Relaxed crystal structures

PbBiFeS4 (Imm2), relaxed in r2SCAN:
{"group": "Imm2", "cell": {"a": 3.911, "b": 3.986, "c": 21.377}, "sites": [["Fe", "2a", 0, 0, 0], ["S", "2b", 0, 0.5, 0.554], ["S", "2b", 0, 0.5, 0.9462], ["Pb", "2a", 0, 0, 0.6673], ["S", "2a", 0, 0, 0.2072], ["Bi", "2a", 0, 0, 0.3326], ["S", "2a", 0, 0, 0.8085]]}

AgPbBiFe2S6 (Imm2), relaxed in r2SCAN:
{"group": "Imm2", "cell": {"a": 3.893, "b": 3.934, "c": 32.625}, "sites": [["Fe", "2a", 0, 0, 0], ["S", "2b", 0, 0.5, 0.5362], ["Ag", "2a", 0, 0, 0.5846], ["S", "2b", 0, 0.5, 0.1337], ["Fe", "2a", 0, 0, 0.1695], ["S", "2b", 0, 0.5, 0.7053], ["Pb", "2a", 0, 0, 0.7789], ["S", "2a", 0, 0, 0.3067], ["Bi", "2a", 0, 0, 0.3888], ["S", "2a", 0, 0, 0.8729], ["S", "2b", 0, 0.5, 0.9645]]}

Ba3Mn4Pb2Bi2 (I4/mmm), relaxed in r2SCAN:
{"group": "I4/mmm", "cell": {"a": 4.73, "c": 30.83}, "sites": [["Ba", "2a", 0, 0, 0], ["Bi", "4e", 0, 0, 0.4388], ["Mn", "8g", 0, 0.5, 0.114], ["Pb", "4e", 0, 0, 0.1686], ["Ba", "4e", 0, 0, 0.2981]]}

PbBiFeSe4 (Imm2), relaxed in r2SCAN:
{"group": "Imm2", "cell": {"a": 4.08, "b": 4.148, "c": 22.406}, "sites": [["Fe", "2a", 0, 0, 0], ["Se", "2b", 0, 0.5, 0.5557], ["Se", "2b", 0, 0.5, 0.9444], ["Pb", "2a", 0, 0, 0.6668], ["Se", "2a", 0, 0, 0.2061], ["Bi", "2a", 0, 0, 0.3324], ["Se", "2a", 0, 0, 0.8063]]}

RbPbBiFe2S6 (C2/m), relaxed in r2SCAN:
{"group": "C2/m", "cell": {"a": 34.866, "b": 3.971, "c": 7.693, "beta": 96.43}, "sites": [["Rb", "2a", 0, 0, 0], ["Rb", "2c", 0, 0, 0.5], ["S", "4i", 0.0605, 0.5, 0.2804], ["S", "4i", 0.0589, 0.5, 0.7801], ["Fe", "4i", 0.0951, 0.5, 0.0459], ["Fe", "4i", 0.0949, 0.5, 0.5504], ["S", "4i", 0.1279, 0, 0.0558], ["S", "4i", 0.1276, 0, 0.5722], ["Pb", "4i", 0.193, 0, 0.3445], ["Bi", "4i", 0.2031, 0, 0.8401], ["S", "4i", 0.2182, 0.5, 0.1041], ["S", "4i", 0.2183, 0.5, 0.6125]]}

PbBiCuFe2S6 (Cm), relaxed in r2SCAN:
{"group": "Cm", "cell": {"a": 31.644, "b": 3.891, "c": 7.8, "beta": 97.05}, "sites": [["Fe", "2a", 0, 0, 0], ["Fe", "2a", 0.0003, 0, 0.5036], ["S", "2a", 0.0384, 0, 0.2705], ["S", "2a", 0.0395, 0, 0.7718], ["Cu", "2a", 0.5776, 0, 0.2902], ["Cu", "2a", 0.5782, 0, 0.7911], ["S", "2a", 0.6168, 0, 0.06], ["S", "2a", 0.6166, 0, 0.56], ["Fe", "2a", 0.1557, 0, 0.0756], ["Fe", "2a", 0.1555, 0, 0.5831], ["S", "2a", 0.1909, 0, 0.3474], ["S", "2a", 0.1941, 0, 0.848], ["Pb", "2a", 0.7645, 0, 0.3806], ["Bi", "2a", 0.776, 0, 0.8959], ["S", "2a", 0.2936, 0, 0.143], ["S", "2a", 0.2933, 0, 0.6513], ["S", "2a", 0.8623, 0, 0.4345], ["S", "2a", 0.8626, 0, 0.9258], ["Bi", "2a", 0.3802, 0, 0.6772], ["Pb", "2a", 0.3911, 0, 0.1924], ["S", "2a", 0.4629, 0, 0.9744], ["S", "2a", 0.4633, 0, 0.4904]]}

PbBiFeS4 (P-1), relaxed in r2SCAN:
{"group": "P-1", "cell": {"a": 5.705, "b": 5.826, "c": 10.804, "alpha": 90.94, "beta": 90.79, "gamma": 89.3}, "sites": [["Pb", "2i", 0.225, 0.0272, 0.3398], ["Bi", "2i", 0.3025, 0.4577, 0.6582], ["Fe", "2i", 0.2464, 0.4974, 0.0063], ["S", "2i", 0.0069, 0.7119, 0.8906], ["S", "2i", 0.2477, 0.5175, 0.4034], ["S", "2i", 0.2595, 0.0209, 0.6038], ["S", "2i", 0.4925, 0.2847, 0.8847]]}

PbBiCuFe2Se6 (Cm), relaxed in r2SCAN:
{"group": "Cm", "cell": {"a": 33.307, "b": 4.067, "c": 8.151, "beta": 97.04}, "sites": [["Fe", "2a", 0, 0, 0], ["Fe", "2a", 0.0001, 0, 0.5027], ["Se", "2a", 0.0392, 0, 0.2708], ["Se", "2a", 0.0401, 0, 0.7716], ["Cu", "2a", 0.5786, 0, 0.2907], ["Cu", "2a", 0.5791, 0, 0.7913], ["Se", "2a", 0.6179, 0, 0.0604], ["Se", "2a", 0.6178, 0, 0.5607], ["Fe", "2a", 0.1576, 0, 0.0755], ["Fe", "2a", 0.1575, 0, 0.5854], ["Se", "2a", 0.1936, 0, 0.3488], ["Se", "2a", 0.197, 0, 0.8499], ["Pb", "2a", 0.765, 0, 0.3795], ["Bi", "2a", 0.7783, 0, 0.8986], ["Se", "2a", 0.2956, 0, 0.1462], ["Se", "2a", 0.2935, 0, 0.6493], ["Se", "2a", 0.862, 0, 0.4285], ["Se", "2a", 0.8642, 0, 0.9259], ["Bi", "2a", 0.3795, 0, 0.6717], ["Pb", "2a", 0.3927, 0, 0.1903], ["Se", "2a", 0.4621, 0, 0.9715], ["Se", "2a", 0.4622, 0, 0.4892]]}

CuFeS2 (P-42m), relaxed in r2SCAN:
{"group": "P-42m", "cell": {"a": 5.328, "c": 5.36}, "sites": [["Fe", "1a", 0, 0, 0], ["Fe", "1c", 0, 0, 0.5], ["Cu", "2e", 0.5, 0, 0], ["S", "4n", 0.2406, 0.2406, 0.2496]]}
